Relaxed structures from a DFT study of gaseous GeMe2; name: dimethylgermanium

They can include metastable forms and fragments. An ion may have rearranged or come apart. Learned potentials proposed many of the starting structures.

The cation of GeMe2 (2 C, 1 Ge and 6 H atoms, charge +1, doublet), relaxed in ωB97X-D3(BJ):
9
pbc="F F F"
Ge -0.379 0.311 -0.874
C 1.511 -0.053 -0.705
H 1.604 -1.122 -0.479
H 2.062 0.193 -1.61
H 1.877 0.528 0.148
C -1.531 0.072 0.658
H -1.182 0.771 1.427
H -1.384 -0.954 1.013
H -2.577 0.255 0.423

The anion of GeMe2 (2 C, 1 Ge and 6 H atoms, charge -1, doublet), relaxed in ωB97X-D3(BJ):
9
pbc="F F F"
Ge -1.208 0.737 -0.235
C 0.781 1.242 -0.278
H 1.32 0.638 -1.02
H 1.249 1.064 0.7
H 0.919 2.299 -0.533
C -0.824 -1.216 0.269
H -0.208 -1.702 -0.499
H -1.752 -1.79 0.376
H -0.277 -1.272 1.22
